Relaxed structures: P-6m2 WC(10-11) on P63/mmc AlTi4N3(0001)

4 cells of WC(10-11) on 6 of AlTi4N3(0001), with [1-210] along [11-20]; the film is strained by +2.5% and +2.1% in the plane and −1.1% along its normal. The learned potential PET-MAD placed the film on the substrate, for up to three pairs of terminations. DFT then relaxed up to 6 Å on each side of the interface, with the rest of the substrate held and the rest of the film rigid, and the same atoms of each slab alone.

The interface (6 Al, 28 C, 18 N, 24 Ti and 28 W atoms), relaxed in r2SCAN+rVV10:
104
Lattice="2.9785 0 0 0 15.4766 0 0 0 38.4" pbc="T T F"
Al 1.485 0.855 7.698
Al 2.974 3.435 7.698
Al 1.485 6.014 7.698
Al 2.974 8.594 7.698
Al 1.485 11.173 7.698
Al 2.974 13.752 7.698
Ti 2.974 -0.001 9.919
Ti 1.485 2.578 9.919
Ti 2.974 5.157 9.919
Ti 1.485 7.737 9.919
Ti 2.974 10.316 9.919
Ti 1.485 12.896 9.919
N 2.975 1.719 11.072
N 1.486 4.298 11.072
N 2.975 6.878 11.072
N 1.486 9.457 11.072
N 2.975 12.037 11.072
N 1.486 14.616 11.072
Ti 1.482 0.859 12.268
Ti 2.972 3.438 12.268
Ti 1.482 6.018 12.268
Ti 2.972 8.597 12.268
Ti 1.482 11.177 12.268
Ti 2.972 13.756 12.268
N 0.043 0.003 13.503
N 1.526 2.577 13.522
N 2.966 5.14 13.512
N 1.435 7.742 13.503
N 2.93 10.315 13.522
N 1.49 12.878 13.512
Ti 2.888 6.851 14.746
Ti 1.568 14.588 14.746
Ti 0.076 1.722 14.786
Ti 1.461 4.294 14.804
Ti 1.401 9.46 14.786
Ti 0.017 12.032 14.804
N 1.64 0.867 15.92
N 2.816 8.606 15.92
N 0.038 3.431 16.001
N 1.392 5.98 15.971
N 1.44 11.169 16.001
N 0.086 13.718 15.971
Ti 1.229 7.684 17.024
Ti 0.249 15.423 17.023
Ti 2.877 5.199 17.18
Ti 1.579 12.937 17.18
Ti 1.674 2.531 17.266
Ti 2.783 10.269 17.266
W 2.081 0.206 19.304
C 0.807 6.262 19.348
W 2.376 7.944 19.304
C 0.671 14.001 19.348
W 0.725 4.016 19.355
W 0.753 11.754 19.355
C 2.152 2.388 19.518
C 2.305 10.127 19.518
W 0.682 1.871 21.106
W 2.259 5.749 21.066
W 0.796 9.609 21.106
W 2.198 13.487 21.066
C 2.192 0.213 21.434
C 2.265 7.951 21.434
C 0.74 4.117 21.462
C 0.738 11.855 21.462
W 2.22 3.585 22.978
W 0.755 7.445 22.97
W 2.237 11.323 22.978
W 0.724 15.183 22.97
C 0.728 1.932 23.282
C 2.235 5.806 23.269
C 0.75 9.671 23.282
C 2.222 13.545 23.269
W 2.228 1.417 24.828
W 0.739 5.287 24.828
W 2.228 9.156 24.828
W 0.739 13.025 24.828
C 2.23 3.64 25.146
C 0.741 7.509 25.146
C 2.23 11.378 25.146
C 0.741 15.247 25.146
W 0.74 3.121 26.7
W 2.229 6.99 26.7
W 0.74 10.859 26.7
W 2.229 14.729 26.7
C 2.23 1.48 27.003
C 0.741 5.349 27.003
C 2.23 9.219 27.003
C 0.741 13.088 27.003
W 0.74 0.954 28.585
W 2.229 4.823 28.585
W 0.74 8.692 28.585
W 2.229 12.561 28.585
C 0.741 3.165 28.875
C 2.23 7.034 28.875
C 0.741 10.904 28.875
C 2.23 14.773 28.875
W 2.228 2.596 30.402
W 0.739 6.465 30.402
W 2.228 10.334 30.402
W 0.739 14.204 30.402
C 0.743 1.065 30.686
C 2.232 4.934 30.686
C 0.743 8.804 30.686
C 2.232 12.673 30.686

The strained slab of P-6m2 WC(10-11) alone (28 C and 28 W atoms), relaxed in r2SCAN+rVV10:
56
Lattice="2.9785 0 0 0 15.4766 0 0 0 25.6" pbc="T T F"
W 2.229 0.079 7.128
W 0.74 3.949 7.128
W 2.229 7.817 7.128
W 0.74 11.687 7.128
C 2.229 2.333 7.332
C 0.74 6.202 7.332
C 2.229 10.072 7.332
C 0.74 13.94 7.331
W 0.74 1.811 8.882
W 2.229 5.681 8.882
W 0.74 9.55 8.882
W 2.229 13.419 8.882
C 2.229 0.152 9.187
C 0.74 4.021 9.187
C 2.229 7.89 9.187
C 0.74 11.76 9.187
W 2.229 3.508 10.752
W 0.74 7.377 10.752
W 2.229 11.246 10.752
W 0.74 15.115 10.752
C 0.74 1.864 11.063
C 2.229 5.733 11.063
C 0.74 9.602 11.063
C 2.229 13.472 11.063
W 2.229 1.346 12.61
W 0.739 5.215 12.61
W 2.229 9.084 12.61
W 0.739 12.953 12.61
C 2.23 3.568 12.928
C 0.741 7.437 12.928
C 2.23 11.306 12.928
C 0.741 15.176 12.928
W 0.74 3.05 14.481
W 2.229 6.919 14.481
W 0.74 10.788 14.481
W 2.229 14.657 14.481
C 2.23 1.409 14.784
C 0.741 5.278 14.784
C 2.23 9.147 14.784
C 0.741 13.016 14.784
W 0.74 0.882 16.366
W 2.23 4.751 16.366
W 0.74 8.62 16.366
W 2.23 12.489 16.366
C 0.741 3.094 16.657
C 2.231 6.963 16.657
C 0.741 10.832 16.657
C 2.231 14.701 16.657
W 2.229 2.525 18.183
W 0.74 6.394 18.183
W 2.229 10.263 18.183
W 0.74 14.132 18.183
C 0.743 0.994 18.468
C 2.232 4.863 18.468
C 0.743 8.732 18.468
C 2.232 12.601 18.468

The interface (6 Al, 28 C, 18 N, 24 Ti and 28 W atoms), relaxed in r2SCAN+rVV10:
104
Lattice="2.9785 0 0 0 15.4766 0 0 0 35.84" pbc="T T F"
Ti 1.491 2.573 6.545
Ti 0.002 5.153 6.545
Ti 1.491 7.732 6.545
Ti 0.002 10.312 6.545
Ti 1.491 12.891 6.545
Ti 0.002 15.47 6.545
N 1.49 0.859 7.678
N 0.001 3.439 7.678
N 1.49 6.018 7.678
N 0.001 8.598 7.678
N 1.49 11.177 7.678
N 0.001 13.756 7.678
Ti 0.001 1.719 8.909
Ti 1.49 4.298 8.909
Ti 0.001 6.878 8.909
Ti 1.49 9.457 8.909
Ti 0.001 12.036 8.909
Ti 1.49 14.616 8.909
N 0.004 -0.001 10.147
N 1.493 2.578 10.147
N 0.004 5.158 10.147
N 1.493 7.737 10.147
N 0.004 10.316 10.147
N 1.493 12.896 10.147
Ti 1.493 0.859 11.37
Ti 0.004 3.448 11.409
Ti 1.493 5.999 11.442
Ti 0.004 8.606 11.39
Ti 1.493 11.193 11.402
Ti 0.004 13.746 11.397
N 0.004 1.698 12.546
N 1.494 4.31 12.641
N 0.004 6.859 12.629
N 1.493 9.472 12.59
N 0.004 12.092 12.624
N 1.493 14.6 12.566
Ti 1.494 2.554 13.682
Ti 1.494 7.738 13.748
Ti 0.004 10.371 13.706
Ti 0.004 15.418 13.668
Ti 1.493 12.934 13.8
Ti 0.004 5.149 13.931
Al 0.005 1.46 15.755
Al 0.005 8.811 15.777
Al 1.494 11.113 16.048
Al 1.494 3.725 16.143
Al 1.494 6.472 16.193
Al 1.494 14.597 16.215
W 1.495 1.23 17.943
W 0.005 12.811 17.871
W 0.005 5.086 17.989
W 1.495 8.882 17.963
C 1.495 11.143 18.125
C 0.006 15.01 18.098
C 1.495 3.444 18.23
C 0.005 7.258 18.176
W 0.005 2.901 19.74
W 0.005 10.625 19.686
W 1.495 14.494 19.694
W 1.495 6.748 19.756
C 0.005 12.851 19.997
C 1.495 1.237 20.062
C 0.005 5.115 20.102
C 1.495 8.981 20.062
W 0.006 0.715 21.598
W 1.495 4.587 21.62
W 0.006 8.466 21.604
W 1.495 12.327 21.577
C 0.005 2.944 21.911
C 1.495 6.827 21.914
C 0.005 10.694 21.887
C 1.495 14.548 21.886
W 1.495 2.427 23.453
W 0.005 6.296 23.453
W 1.495 10.165 23.453
W 0.005 14.035 23.453
C 0.007 0.78 23.771
C 1.496 4.649 23.771
C 0.007 8.519 23.771
C 1.496 12.388 23.771
W 1.495 0.262 25.324
W 0.006 4.131 25.324
W 1.495 8 25.324
W 0.006 11.869 25.324
C 1.496 2.49 25.627
C 0.007 6.359 25.627
C 1.496 10.228 25.627
C 0.007 14.097 25.627
W 0.006 1.963 27.209
W 1.495 5.832 27.209
W 0.006 9.702 27.209
W 1.495 13.571 27.209
C 1.497 0.306 27.5
C 0.007 4.175 27.5
C 1.497 8.044 27.5
C 0.007 11.913 27.5
W 1.495 3.606 29.027
W 0.005 7.475 29.027
W 1.495 11.344 29.027
W 0.005 15.213 29.027
C 0.009 2.075 29.311
C 1.498 5.944 29.311
C 0.009 9.813 29.311
C 1.498 13.683 29.311
